Relaxed point defects in ZnMgSiO4 (Pnma)

Each is one defect in a periodic cell, named by the atoms that it adds and removes. Nearby atoms may have rearranged, and its site needn't be the most stable one. Unless it was free, the lattice is the bulk crystal's, which may come from another functional.

Si in place of one O atom (Mg16O63Si17Zn16, charge +6), loosely relaxed in r2SCAN:
112
Lattice="0 -5.9802 -9.5501 0 5.9802 -9.5501 10.2555 -5.9802 0" pbc="T T T"
Mg 8.02 -4.441 -16.631
Zn 5.313 -3.136 -16.558
Mg 2.08 -2.082 -16.572
O 0.516 -1.401 -15.77
O 8.516 -6.128 -15.693
O 3.632 -0.111 -15.651
O 6.149 -4.573 -15.584
O 3.5 -2.761 -15.43
O 1 1.542 -15.425
O 5.767 -1.63 -15.307
Si 4.225 -1.465 -14.746
Zn 10.218 -5.975 -14.346
Mg 2.855 -4.509 -14.348
Zn 10.21 -2.989 -14.327
Mg 7.505 -1.613 -14.104
Si 6.11 -4.543 -13.946
O 9.293 -7.497 -13.27
O 4.585 -4.499 -13.318
O 6.816 -5.847 -13.249
O 6.831 -3.259 -13.235
O 4.11 -1.367 -13.167
O 1.71 0.219 -13.059
O 9.66 -4.524 -13.015
O 1.721 -3.199 -13.039
O 1.617 2.778 -13.034
Si 1.017 -4.478 -12.298
Si 0.911 1.462 -12.341
Mg 2.267 -1.467 -12.08
Zn 5.26 -6.126 -11.993
Zn 5.094 -2.98 -11.997
Zn 5.171 0.037 -12
Mg 7.977 -4.514 -11.911
Si 9.283 -7.496 -11.654
Si 9.233 -1.505 -11.592
O 0.539 -1.51 -10.976
O 8.566 -8.805 -10.94
O 8.5 -6.236 -10.937
O 8.512 -2.809 -10.899
O 8.466 -0.207 -10.919
O 0.485 4.532 -10.899
O 5.878 -4.602 -10.836
O 1.018 -4.487 -10.658
O 3.422 -2.612 -10.709
O 5.697 -1.511 -10.676
O 0.864 1.452 -10.727
O 3.122 3.301 -10.671
O 3.585 -0.032 -10.59
O 5.504 -7.601 -10.488
Si 4.217 -1.384 -9.945
Si 4.257 -8.239 -9.662
Mg 2.615 1.434 -9.741
Zn 10.141 -8.957 -9.593
Mg 7.474 -7.538 -9.625
Zn 10.196 -6.025 -9.616
Mg 2.617 -3.925 -9.638
Zn 10.195 -3.011 -9.6
Mg 7.355 -1.534 -9.579
Si 6.161 1.61 -9.323
Si 6.002 -4.614 -9.244
O 4.592 2.237 -8.885
O 6.719 -5.926 -8.638
O 4.378 -4.702 -8.56
O 6.502 0.214 -8.58
O 6.967 -9.2 -8.478
O 9.249 -7.505 -8.467
O 6.643 -3.3 -8.535
O 9.178 -1.486 -8.478
O 3.85 -7.33 -8.336
O 4.187 -1.533 -8.319
O 1.677 0.127 -8.291
O 1.653 2.655 -8.347
O 9.788 -10.58 -8.198
O 9.675 -4.537 -8.231
O 1.596 -3.05 -8.2
O 2.008 -5.556 -8.098
Si 3.558 -5.853 -7.731
Si 0.933 1.382 -7.573
Si 0.973 -4.361 -7.463
Mg 8.061 -4.231 -7.185
Mg 2.309 -1.424 -7.2
Zn 5.191 -2.936 -7.096
Zn 5.249 -0.133 -7.098
Si 9.243 -1.416 -6.859
Si 9.277 -7.45 -6.85
Zn 6.549 -6.282 -6.802
O 8.43 -6.162 -6.252
O 8.586 -8.745 -6.104
O 6.173 -4.463 -6.121
O 8.571 -2.716 -6.119
O 0.512 -1.373 -6.146
O 1.009 1.546 -5.955
O 3.488 -0.172 -5.868
O 3.427 -2.765 -5.848
O 5.683 -1.532 -5.715
Si 4.134 -1.478 -5.106
Zn 10.198 -3.016 -4.784
Mg 2.797 -4.355 -4.736
Mg 7.47 -1.494 -4.739
Zn 0.12 -0.028 -4.723
Si 6.145 -4.476 -4.485
O 4.609 -4.454 -3.862
O 6.823 -5.806 -3.819
O 6.875 -3.199 -3.771
O 9.297 -7.47 -3.661
O 4.106 -1.474 -3.465
O 9.76 -4.537 -3.426
O 1.781 0.193 -3.39
Zn 5.2 -2.961 -2.568
Mg 2.155 -1.6 -2.513
Mg 7.99 -4.498 -2.432
O 6.156 -4.399 -1.376
Zn 10.047 -5.927 -0.109

Si in place of one O atom (Mg16O63Si17Zn16, charge -2), loosely relaxed in r2SCAN:
112
Lattice="0 -5.9802 -9.5501 0 5.9802 -9.5501 10.2555 -5.9802 0" pbc="T T T"
O 4.028 -1.682 -17.851
Mg 2.299 -1.431 -16.764
Zn 5.052 -3.002 -16.713
Mg 7.916 -4.484 -16.642
O 8.547 -6.17 -15.654
O 0.532 -1.496 -15.709
O 6.092 -4.487 -15.582
O 0.949 1.496 -15.476
O 3.497 -2.889 -15.343
O 5.64 -1.462 -15.274
O 3.149 -0.374 -15.181
Si 4.094 -1.538 -14.629
Mg 2.846 -4.485 -14.333
Zn 0.057 -0.005 -14.333
Mg 7.425 -1.493 -14.245
Si 6.098 -4.486 -13.958
O 6.833 -5.783 -13.274
O 4.593 -4.486 -13.255
O 6.834 -3.191 -13.272
O 9.283 -7.48 -13.22
O 9.696 -4.486 -12.958
O 1.665 -3.192 -13.011
O 4.178 -1.552 -13.005
O 1.658 0.194 -12.958
O 1.661 2.79 -12.961
Si 0.916 -4.486 -12.343
Si 0.952 1.493 -12.272
Mg 2.295 -1.482 -11.998
Zn 5.16 -5.962 -11.862
Mg 7.959 -4.485 -11.883
Zn 5.16 -3.01 -11.864
Zn 5.103 -0.006 -11.941
Si 9.286 -7.47 -11.601
Si 9.288 -1.501 -11.601
O 8.559 -8.761 -10.883
O 8.568 -6.181 -10.913
O 8.567 -2.789 -10.913
O 0.542 -1.494 -10.933
O 8.562 -0.208 -10.883
O 0.543 4.481 -10.933
O 6.175 -4.485 -10.822
O 6.111 1.495 -10.805
O 0.874 -4.486 -10.73
O 3.431 -0.155 -10.668
O 3.431 3.142 -10.671
O 3.34 -6.253 -10.649
O 3.341 -2.72 -10.646
O 0.95 1.493 -10.648
O 5.635 -7.466 -10.515
O 5.636 -1.505 -10.517
Si 4.09 -7.51 -9.891
Mg 2.671 -4.485 -9.864
Si 4.092 -1.462 -9.892
Mg 2.834 1.495 -9.608
Zn 10.167 -8.962 -9.544
Mg 7.412 -7.461 -9.511
Zn 10.244 -5.992 -9.534
Zn 10.247 -2.982 -9.536
Mg 7.413 -1.511 -9.512
Zn 10.168 -0.006 -9.543
Si 6.098 1.495 -9.187
Si 6.126 -4.486 -9.138
O 4.576 1.493 -8.553
O 6.813 -9.167 -8.482
O 7.067 -5.762 -8.537
O 7.062 -3.206 -8.538
O 6.814 0.197 -8.483
O 9.247 -7.47 -8.434
O 9.25 -1.504 -8.435
O 1.472 -5.85 -8.253
O 1.479 -3.126 -8.258
O 4.032 -1.318 -8.299
O 9.603 -10.463 -8.186
O 9.762 -4.487 -8.175
O 1.707 0.19 -8.211
O 1.707 2.796 -8.213
Si 4.185 -4.498 -8.03
Si 0.899 -4.486 -7.555
Si 1.019 1.494 -7.511
Mg 8.059 -4.481 -7.162
Mg 2.297 -1.563 -7.215
Zn 5.056 0.007 -7.165
Zn 5.504 -6.011 -7.069
Zn 5.486 -2.96 -7.08
Si 9.265 -7.497 -6.816
Si 9.267 -1.474 -6.818
O 0.53 -1.497 -6.159
O 8.543 -8.78 -6.1
O 8.569 -6.204 -6.097
O 8.571 -2.765 -6.097
O 6.516 -4.484 -5.897
O 0.995 1.496 -5.889
O 3.501 -0.099 -5.793
O 5.64 -1.533 -5.729
O 3.151 -2.616 -5.633
Si 4.096 -1.452 -5.08
Mg 2.87 -4.485 -4.927
Zn 10.243 -5.986 -4.822
Zn 0.052 -2.989 -4.782
Zn 10.244 -2.981 -4.82
Mg 7.425 -1.499 -4.7
Si 6.218 -4.484 -4.349
O 4.636 -4.485 -3.841
O 9.283 -7.47 -3.67
O 6.849 -5.803 -3.593
O 6.85 -3.165 -3.594
O 9.661 -4.484 -3.456
O 4.179 -1.439 -3.457
O 1.662 0.199 -3.463
Zn 5.106 -2.984 -2.39
Mg 2.295 -1.511 -2.45
Mg 7.959 -4.485 -2.287

Si in place of one O atom (Mg16O63Si17Zn16, charge +3, atomic moments summing to 0.6 μB), loosely relaxed in r2SCAN:
112
Lattice="0 -5.9802 -9.5501 0 5.9802 -9.5501 10.2555 -5.9802 0" pbc="T T T"
Mg 3.505 -3.044 -17.193
Mg 8 -4.65 -16.741
Si 1.953 -0.624 -16.595
Zn 6.309 -2.639 -16.42
O 0.632 -1.338 -15.803
O 8.58 -6.205 -15.648
O 6.139 -4.461 -15.62
O 3.133 -0.281 -15.394
O 3.47 -2.897 -15.299
O 5.578 -1.287 -15.292
O 0.87 1.618 -15.329
Si 4.049 -1.534 -14.685
Mg 2.802 -4.542 -14.293
Zn 10.071 -5.877 -14.222
Mg 7.425 -1.367 -14.16
Si 6.105 -4.452 -13.987
O 6.869 -5.722 -13.298
O 4.59 -4.494 -13.312
O 6.764 -3.104 -13.324
O 9.286 -7.484 -13.249
O 4.067 -1.439 -13.086
O 1.649 -3.205 -12.984
O 1.616 0.234 -12.999
O 9.662 -4.385 -12.928
O 1.689 2.825 -12.915
Si 0.95 -4.503 -12.259
Si 0.925 1.521 -12.264
Zn 5.142 -5.947 -11.985
Zn 5.121 -2.94 -11.97
Mg 2.259 -1.477 -12.008
Zn 5.093 0.034 -11.974
Mg 7.93 -4.463 -11.88
Si 9.282 -7.492 -11.62
Si 9.231 -1.491 -11.58
O 8.556 -8.777 -10.913
O 8.559 -6.184 -10.942
O 6.1 -4.432 -10.851
O 8.516 -2.777 -10.877
O 0.537 -1.511 -10.938
O 8.48 -0.19 -10.901
O 0.49 4.519 -10.898
O 6.029 1.532 -10.844
O 5.677 -7.402 -10.666
O 3.426 -2.743 -10.666
O 3.398 -0.19 -10.665
O 0.918 1.495 -10.653
O 0.98 -4.505 -10.621
O 5.649 -1.45 -10.596
O 3.389 -6.132 -10.539
O 3.432 3.236 -10.534
Si 4.198 -7.407 -9.923
Si 4.132 -1.458 -9.931
Mg 2.745 1.415 -9.762
Mg 2.909 -4.355 -9.704
Mg 7.426 -7.426 -9.633
Zn 10.192 -5.991 -9.577
Zn 0.014 -2.966 -9.562
Zn 10.222 -2.99 -9.548
Mg 7.363 -1.471 -9.53
Si 6.125 -4.429 -9.235
Si 6.02 1.526 -9.226
O 6.838 -9.143 -8.62
O 6.868 -5.734 -8.553
O 4.597 -4.46 -8.555
O 4.497 1.515 -8.562
O 9.241 -7.493 -8.475
O 6.824 -3.142 -8.494
O 9.289 -1.451 -8.456
O 6.771 0.247 -8.51
O 4.391 -7.436 -8.304
O 4.119 -1.473 -8.308
O 1.741 2.594 -8.261
O 9.783 -10.551 -8.172
O 9.679 -4.479 -8.202
O 1.766 -3.312 -8.232
O 1.588 0.057 -8.218
Si 0.924 1.378 -7.523
Si 0.981 -4.455 -7.393
Zn 5.259 -5.929 -7.253
Zn 5.123 -2.934 -7.189
Mg 2.281 -1.536 -7.207
Zn 5.067 0.049 -7.158
Mg 7.964 -4.446 -7.139
Si 9.197 -7.461 -6.855
Si 9.303 -1.484 -6.846
O 8.29 -8.705 -6.258
O 0.445 -1.583 -6.168
O 8.536 -6.152 -6.118
O 6.103 -4.448 -6.081
O 8.699 -2.797 -6.111
O 0.947 1.467 -5.898
O 3.387 -2.766 -5.827
O 5.642 -1.459 -5.798
O 3.397 -0.179 -5.844
Si 4.119 -1.471 -5.125
Zn 10.222 -5.958 -4.785
Mg 2.774 -4.363 -4.717
Zn 10.203 -3.057 -4.723
Zn 0.071 -2.855 -4.658
Mg 7.386 -1.464 -4.725
Si 6.081 -4.439 -4.456
O 4.55 -4.475 -3.821
O 6.789 -3.141 -3.752
O 9.244 -7.446 -3.657
O 6.805 -5.707 -3.707
O 4.111 -1.472 -3.501
O 9.679 -4.515 -3.357
O 1.669 0.188 -3.422
Mg 7.898 -4.456 -2.353
Zn 5.109 -2.95 -2.421
Mg 2.278 -1.456 -2.366
Zn 10.06 -5.896 -0.114

Si in place of one O atom (Mg16O63Si17Zn16, charge +5, atomic moments summing to 0.6 μB), loosely relaxed in r2SCAN:
112
Lattice="0 -5.9802 -9.5501 0 5.9802 -9.5501 10.2555 -5.9802 0" pbc="T T T"
Mg 8.033 -4.475 -16.653
Mg 2.151 -1.898 -16.622
Zn 5.288 -3.128 -16.539
O 0.509 -1.427 -15.776
O 8.507 -6.163 -15.7
O 6.144 -4.582 -15.602
O 3.39 -0.272 -15.533
O 3.477 -2.843 -15.425
O 0.993 1.552 -15.411
O 5.704 -1.62 -15.279
Si 4.15 -1.531 -14.706
Zn 10.229 -5.988 -14.358
Mg 2.854 -4.524 -14.349
Zn 10.185 -3.003 -14.339
Mg 7.477 -1.567 -14.165
Si 6.12 -4.541 -13.964
O 9.308 -7.517 -13.272
O 6.838 -5.846 -13.279
O 4.599 -4.522 -13.317
O 6.842 -3.246 -13.281
O 4.102 -1.438 -13.116
O 9.66 -4.531 -13.014
O 1.72 -3.208 -13.027
O 1.697 0.202 -13.031
O 1.62 2.768 -13.035
Si 1.018 -4.486 -12.289
Si 0.909 1.46 -12.335
Mg 2.267 -1.481 -12.055
Zn 5.302 -6.13 -11.995
Zn 5.111 -2.977 -12.004
Zn 5.162 0.027 -12
Mg 7.973 -4.51 -11.921
Si 9.295 -7.507 -11.654
Si 9.229 -1.505 -11.602
O 8.518 -6.239 -10.955
O 0.546 -1.51 -10.963
O 8.583 -8.81 -10.928
O 6.031 -4.561 -10.925
O 8.514 -2.806 -10.906
O 8.474 -0.206 -10.916
O 0.487 4.529 -10.913
O 1.022 -4.493 -10.651
O 3.41 -2.608 -10.69
O 5.688 -1.497 -10.666
O 0.867 1.467 -10.718
O 3.163 3.28 -10.689
O 3.573 -0.025 -10.583
O 5.509 -7.563 -10.458
Si 4.205 -1.38 -9.939
Mg 2.619 1.45 -9.717
Zn 10.168 -8.952 -9.567
Si 4.256 -8.214 -9.64
Mg 7.485 -7.503 -9.616
Zn 10.195 -6.016 -9.605
Mg 2.644 -3.971 -9.626
Zn 10.19 -3.007 -9.589
Mg 7.352 -1.521 -9.576
Si 6.03 -4.563 -9.323
Si 6.166 1.629 -9.312
O 4.386 -4.711 -8.867
O 4.6 2.246 -8.873
O 6.835 -5.812 -8.67
O 6.615 -3.246 -8.556
O 6.53 0.235 -8.57
O 6.981 -9.181 -8.482
O 9.248 -7.5 -8.476
O 9.178 -1.497 -8.487
O 3.8 -7.336 -8.34
O 4.184 -1.503 -8.308
O 1.695 0.17 -8.279
O 1.651 2.706 -8.298
O 9.851 -10.625 -8.185
O 9.686 -4.534 -8.215
O 1.589 -3.023 -8.206
O 2.166 -5.475 -8.031
Si 3.795 -5.796 -7.657
Si 1.041 -4.369 -7.454
Si 0.943 1.419 -7.547
Mg 8.031 -4.301 -7.202
Mg 2.283 -1.407 -7.195
Zn 5.183 -2.945 -7.109
Zn 5.248 -0.138 -7.098
Si 9.213 -7.459 -6.857
Zn 6.299 -6.212 -6.875
Si 9.24 -1.45 -6.866
O 8.277 -6.235 -6.278
O 0.455 -1.349 -6.162
O 8.589 -8.791 -6.121
O 6.214 -4.39 -6.085
O 8.566 -2.753 -6.137
O 3.464 -0.197 -5.855
O 0.984 1.506 -5.924
O 3.422 -2.79 -5.846
O 5.676 -1.534 -5.716
Si 4.13 -1.499 -5.107
Zn 10.22 -3.028 -4.802
Mg 2.789 -4.42 -4.746
Mg 7.471 -1.51 -4.745
Zn 0.126 -0.042 -4.715
Si 6.149 -4.454 -4.46
O 4.603 -4.469 -3.856
O 6.828 -5.783 -3.79
O 9.279 -7.47 -3.673
O 6.857 -3.175 -3.728
O 4.113 -1.481 -3.465
O 9.761 -4.546 -3.416
O 1.779 0.182 -3.381
Zn 5.155 -2.974 -2.531
Mg 2.165 -1.613 -2.514
Mg 7.99 -4.49 -2.418
O 6.151 -4.394 -1.365
Zn 10.063 -5.931 -0.114

Si in place of one O atom (Mg16O63Si17Zn16, charge -1, atomic moments summing to 0.6 μB), loosely relaxed in r2SCAN:
112
Lattice="0 -5.9802 -9.5501 0 5.9802 -9.5501 10.2555 -5.9802 0" pbc="T T T"
Mg 2.293 -1.436 -16.762
Zn 5.056 -2.99 -16.718
Mg 7.912 -4.485 -16.639
O 8.544 -6.17 -15.652
O 0.53 -1.493 -15.71
O 6.085 -4.485 -15.588
O 0.951 1.495 -15.478
O 3.486 -2.865 -15.358
O 5.649 -1.461 -15.274
O 3.215 -0.328 -15.235
Si 4.098 -1.524 -14.637
Mg 2.842 -4.486 -14.344
Zn 0.043 -0.001 -14.333
Mg 7.434 -1.5 -14.237
Si 6.097 -4.485 -13.966
O 6.828 -5.78 -13.275
O 4.589 -4.485 -13.266
O 6.83 -3.192 -13.275
O 9.283 -7.474 -13.217
O 9.709 -4.486 -12.958
O 1.659 -3.192 -13.015
O 4.162 -1.54 -13.015
O 1.679 0.197 -12.97
O 1.68 2.789 -12.972
Si 0.903 -4.486 -12.355
Si 0.967 1.493 -12.277
Mg 2.289 -1.49 -11.995
Zn 5.159 -5.967 -11.891
Mg 7.971 -4.486 -11.894
Zn 5.164 -3.005 -11.89
Zn 5.103 -0.012 -11.93
Si 9.283 -7.466 -11.598
Si 9.283 -1.506 -11.598
O 8.552 -8.757 -10.88
O 8.565 -6.177 -10.901
O 8.564 -2.794 -10.9
O 0.541 -1.491 -10.932
O 8.554 -0.214 -10.881
O 0.54 4.479 -10.931
O 6.188 -4.487 -10.835
O 6.098 1.494 -10.802
O 3.353 -6.228 -10.651
O 0.839 -4.487 -10.741
O 0.969 1.493 -10.654
O 3.356 -2.745 -10.649
O 3.436 -0.176 -10.629
O 3.436 3.163 -10.63
O 5.642 -7.451 -10.528
O 5.643 -1.52 -10.529
Si 4.105 -7.482 -9.891
Mg 2.618 -4.485 -9.894
Si 4.107 -1.491 -9.89
Mg 2.834 1.494 -9.607
Zn 10.156 -8.961 -9.543
Mg 7.412 -7.472 -9.516
Mg 7.412 -1.501 -9.516
Zn 0.007 -0.015 -9.542
Zn 10.153 -0.008 -9.541
Zn 0.011 3.001 -9.545
Si 6.128 -4.488 -9.177
Si 6.087 1.494 -9.184
O 6.797 -9.165 -8.483
O 6.986 -5.774 -8.51
O 6.979 -3.196 -8.509
O 6.797 0.193 -8.483
O 4.564 1.495 -8.537
O 9.238 -7.461 -8.435
O 9.239 -1.514 -8.435
O 4.086 -7.531 -8.282
O 1.482 -5.843 -8.261
O 1.486 -3.131 -8.264
O 4.089 -1.442 -8.28
O 9.599 -10.464 -8.185
O 9.768 -4.487 -8.185
O 1.724 0.189 -8.212
O 1.724 2.798 -8.213
Si 4.145 -4.494 -8.068
Si 0.892 -4.485 -7.555
Si 1.028 1.494 -7.515
Mg 2.291 -1.557 -7.212
Zn 5.055 0.002 -7.166
Mg 8.081 -4.483 -7.146
Zn 5.548 -5.976 -7.001
Zn 5.535 -2.987 -7.008
Si 9.262 -7.499 -6.817
Si 9.264 -1.473 -6.818
O 0.528 -1.499 -6.159
O 8.541 -8.78 -6.1
O 8.56 -6.204 -6.102
O 8.562 -2.766 -6.101
O 6.499 -4.48 -5.888
O 0.994 1.496 -5.894
O 3.485 -0.127 -5.807
O 3.218 -2.666 -5.687
O 5.649 -1.529 -5.724
Si 4.098 -1.467 -5.087
Mg 2.849 -4.486 -4.883
Zn 10.243 -5.99 -4.821
Zn 0.039 -2.993 -4.783
Zn 10.245 -2.979 -4.82
Mg 7.434 -1.49 -4.688
Si 6.214 -4.484 -4.325
O 4.634 -4.485 -3.823
O 9.282 -7.478 -3.666
O 6.848 -5.806 -3.592
O 6.848 -3.162 -3.591
O 9.651 -4.485 -3.471
O 4.161 -1.454 -3.464
O 1.657 0.198 -3.466
Zn 5.105 -2.98 -2.378
Mg 2.287 -1.504 -2.446
Mg 7.965 -4.485 -2.279

Si in place of one Mg atom (Mg15O64Si17Zn16, charge +2), loosely relaxed in r2SCAN:
112
Lattice="0 -5.9802 -9.5501 0 5.9802 -9.5501 10.2555 -5.9802 0" pbc="T T T"
Mg 2.244 -1.54 -16.812
Mg 7.945 -4.485 -16.683
Zn 5.098 -2.966 -16.698
O 8.53 -6.17 -15.658
O 0.527 -1.451 -15.703
O 6.045 -4.487 -15.62
O 3.336 -2.622 -15.369
O 5.594 -1.408 -15.35
O 1.263 1.493 -15.356
O 3.405 0.052 -15.194
Si 4.101 -1.38 -14.633
Zn 10.166 -5.989 -14.356
Mg 2.801 -4.486 -14.368
Zn 10.166 -2.985 -14.359
Mg 7.381 -1.473 -14.287
Si 6.079 -4.487 -13.996
O 6.809 -5.784 -13.304
O 4.556 -4.486 -13.339
O 6.81 -3.19 -13.305
O 9.265 -7.472 -13.227
O 1.918 0.307 -13.122
O 9.821 -4.486 -13.006
O 1.675 -3.194 -12.989
O 4.148 -1.47 -13.021
Si 0.949 -4.486 -12.281
Si 1.073 1.494 -12.318
Mg 2.334 -1.55 -11.963
Zn 5.128 -5.969 -11.941
Mg 7.969 -4.485 -11.919
Zn 5.135 -2.998 -11.943
Zn 5.149 -0.028 -11.866
Si 9.288 -7.473 -11.602
Si 9.288 -1.498 -11.604
O 0.565 -1.463 -10.968
O 0.566 4.45 -10.97
O 8.573 -8.768 -10.891
O 8.58 -6.164 -10.91
O 6.134 -4.485 -10.858
O 8.579 -2.806 -10.911
O 8.577 -0.203 -10.891
O 6.078 1.497 -10.811
O 0.952 -4.486 -10.65
O 1.043 1.497 -10.721
O 3.432 -6.168 -10.608
O 3.433 -2.803 -10.609
O 3.443 -0.214 -10.583
O 3.444 3.204 -10.582
O 5.675 -7.443 -10.53
O 5.675 -1.526 -10.533
Si 4.149 -7.451 -9.877
Si 4.149 -1.52 -9.879
Zn 10.243 -5.975 -9.576
Mg 2.86 -4.485 -9.605
Zn 10.242 -2.992 -9.574
Mg 2.847 1.495 -9.594
Mg 7.438 -7.486 -9.515
Zn 0.019 -5.973 -9.528
Zn 0.014 -3.003 -9.528
Mg 7.438 -1.484 -9.516
Si 6.152 -4.484 -9.24
Si 6.088 1.495 -9.178
O 4.631 -4.485 -8.564
O 6.817 -9.167 -8.493
O 6.872 -5.776 -8.521
O 6.87 -3.193 -8.52
O 6.817 0.196 -8.493
O 4.568 1.495 -8.502
O 9.287 -7.499 -8.449
O 9.287 -1.472 -8.448
O 4.132 -1.531 -8.251
O 4.134 -7.439 -8.249
O 1.759 -5.785 -8.204
O 9.704 -4.485 -8.209
O 1.759 -3.187 -8.204
O 1.678 0.205 -8.249
O 1.679 2.786 -8.249
O 9.798 -10.467 -8.03
Si 1.097 -4.486 -7.469
Si 0.964 1.496 -7.536
Mg 2.243 -1.449 -7.264
Zn 5.23 -5.985 -7.236
Zn 5.226 -2.985 -7.235
Mg 7.977 -4.485 -7.125
Zn 5.098 -0.026 -7.149
Si 9.258 -7.49 -6.827
Si 9.259 -1.482 -6.826
O 0.526 -1.539 -6.153
O 8.529 -8.78 -6.108
O 8.548 -6.19 -6.119
O 6.093 -4.486 -6.059
O 8.549 -2.781 -6.118
O 0.981 1.496 -5.912
O 5.594 -1.582 -5.801
O 3.332 -0.372 -5.819
O 3.41 -3.05 -5.643
Si 4.1 -1.613 -5.085
Zn -0.001 0.001 -4.787
Zn 0.001 2.992 -4.786
Si 2.846 -4.489 -4.747
Mg 7.381 -1.519 -4.738
Si 6.006 -4.486 -4.447
O 4.409 -4.49 -3.834
O 9.265 -7.481 -3.679
O 6.698 -5.772 -3.703
O 6.694 -3.198 -3.705
O 1.918 -3.301 -3.573
O 4.147 -1.523 -3.473
O 9.687 -4.486 -3.414
O 1.675 0.201 -3.439
Mg 2.335 -1.445 -2.413
Mg 7.944 -4.487 -2.34
Zn 5.156 -2.953 -2.316

Si in place of one Zn atom (Mg16O64Si17Zn15, charge +2), loosely relaxed in r2SCAN:
112
Lattice="0 -5.9802 -9.5501 0 5.9802 -9.5501 10.2555 -5.9802 0" pbc="T T T"
Mg 2.319 -1.584 -16.754
Mg 7.9 -4.496 -16.677
Zn 5.13 -2.992 -16.711
O 8.601 -6.134 -15.698
O 0.582 -1.488 -15.703
O 6.096 -4.483 -15.601
O 0.949 1.429 -15.55
O 3.419 -2.804 -15.368
O 3.407 -0.212 -15.423
O 5.664 -1.494 -15.331
Si 4.134 -1.494 -14.683
Zn 10.25 -5.974 -14.311
Mg 2.843 -4.499 -14.343
Mg 7.411 -1.481 -14.26
Si 6.114 -4.478 -13.978
O 6.843 -5.775 -13.286
O 4.596 -4.483 -13.3
O 6.841 -3.181 -13.269
O 9.283 -7.475 -13.239
O 4.127 -1.484 -13.061
O 9.706 -4.458 -12.962
O 1.695 0.235 -13.01
O 1.652 2.846 -12.978
O 1.676 -3.245 -12.888
Si 0.921 -4.549 -12.272
Si 0.972 1.519 -12.292
Mg 2.3 -1.484 -11.995
Zn 5.174 -5.988 -11.946
Mg 7.957 -4.461 -11.902
Zn 5.122 -2.985 -11.95
Zn 5.097 0.014 -11.942
Si 9.277 -7.448 -11.614
Si 9.328 -1.428 -11.51
O 8.567 -8.742 -10.895
O 8.581 -6.15 -10.897
O 0.55 -1.488 -10.945
O 6.129 -4.472 -10.824
O 8.597 -2.702 -10.82
O 6.128 1.49 -10.827
O 8.8 -0.063 -10.663
O 0.97 1.524 -10.67
O 0.566 4.669 -10.68
O 5.673 -7.481 -10.564
O 3.441 -6.168 -10.609
O 0.824 -4.688 -10.606
O 3.414 -2.782 -10.615
O 5.664 -1.495 -10.569
O 3.424 -0.192 -10.61
O 3.419 3.201 -10.61
Si 4.152 -7.473 -9.901
Si 4.138 -1.489 -9.903
Mg 2.909 -4.465 -9.654
Zn -0.001 -2.928 -9.598
Zn 0.004 -0.005 -9.553
Mg 2.838 1.497 -9.599
Mg 7.42 -7.478 -9.508
Zn 10.252 -3.064 -9.512
Mg 7.35 -1.516 -9.452
Si 6.12 -4.493 -9.203
Si 6.106 1.49 -9.205
O 6.837 -9.182 -8.496
O 6.835 -5.789 -8.497
O 4.594 -4.487 -8.537
O 6.845 -3.2 -8.492
O 9.432 -1.3 -8.501
O 6.817 0.186 -8.497
O 4.584 1.497 -8.542
O 9.69 -10.654 -8.427
O 9.288 -7.511 -8.439
O 1.455 -5.925 -8.444
O 4.13 -7.472 -8.278
O 1.662 -3.284 -8.288
O 4.129 -1.512 -8.283
O 9.707 -4.499 -8.162
O 1.677 0.165 -8.209
O 1.689 2.757 -8.214
Si 0.93 -4.558 -7.599
Si 0.98 1.463 -7.493
Zn 5.159 -5.995 -7.163
Zn 5.138 -2.998 -7.157
Mg 2.3 -1.525 -7.205
Zn 5.079 0.007 -7.158
Mg 7.958 -4.501 -7.111
Si 9.286 -7.506 -6.816
Si 9.337 -1.436 -6.835
O 8.581 -2.74 -6.219
O 8.606 -8.832 -6.128
O 8.562 -6.222 -6.098
O 0.552 -1.527 -6.146
O 6.131 -4.5 -6.046
O 0.975 1.492 -5.868
O 3.416 -2.801 -5.837
O 5.661 -1.501 -5.806
O 3.415 -0.208 -5.82
Si 4.143 -1.506 -5.128
Mg 2.846 -4.502 -4.848
Zn 0.002 -2.992 -4.778
Mg 7.414 -1.484 -4.764
Zn 0.007 -0.011 -4.799
Zn 0.002 2.989 -4.778
Si 6.122 -4.489 -4.424
O 4.592 -4.489 -3.775
O 6.85 -5.77 -3.684
O 6.838 -3.18 -3.738
O 9.309 -7.414 -3.559
O 4.161 -1.501 -3.505
O 9.677 -4.497 -3.405
O 1.656 0.148 -3.41
Mg 7.938 -4.4 -2.355
Zn 5.13 -2.991 -2.395
Mg 2.357 -1.489 -2.43
Si 0 -0.003 -0.004
